Relaxed crystal structures

Hf2Nb3Si4 (P21/c), relaxed in r2SCAN:
{"group": "P2_1/c", "cell": {"a": 6.845, "b": 6.843, "c": 6.683, "beta": 109.33}, "sites": [["Hf", "4e", 0.3111, 0.1712, 0.4377], ["Nb", "2a", 0, 0, 0], ["Nb", "4e", 0.2496, 0.6781, 0.2539], ["Si", "4e", 0.0108, 0.1259, 0.6291], ["Si", "4e", 0.4243, 0.5333, 0.6443]]}
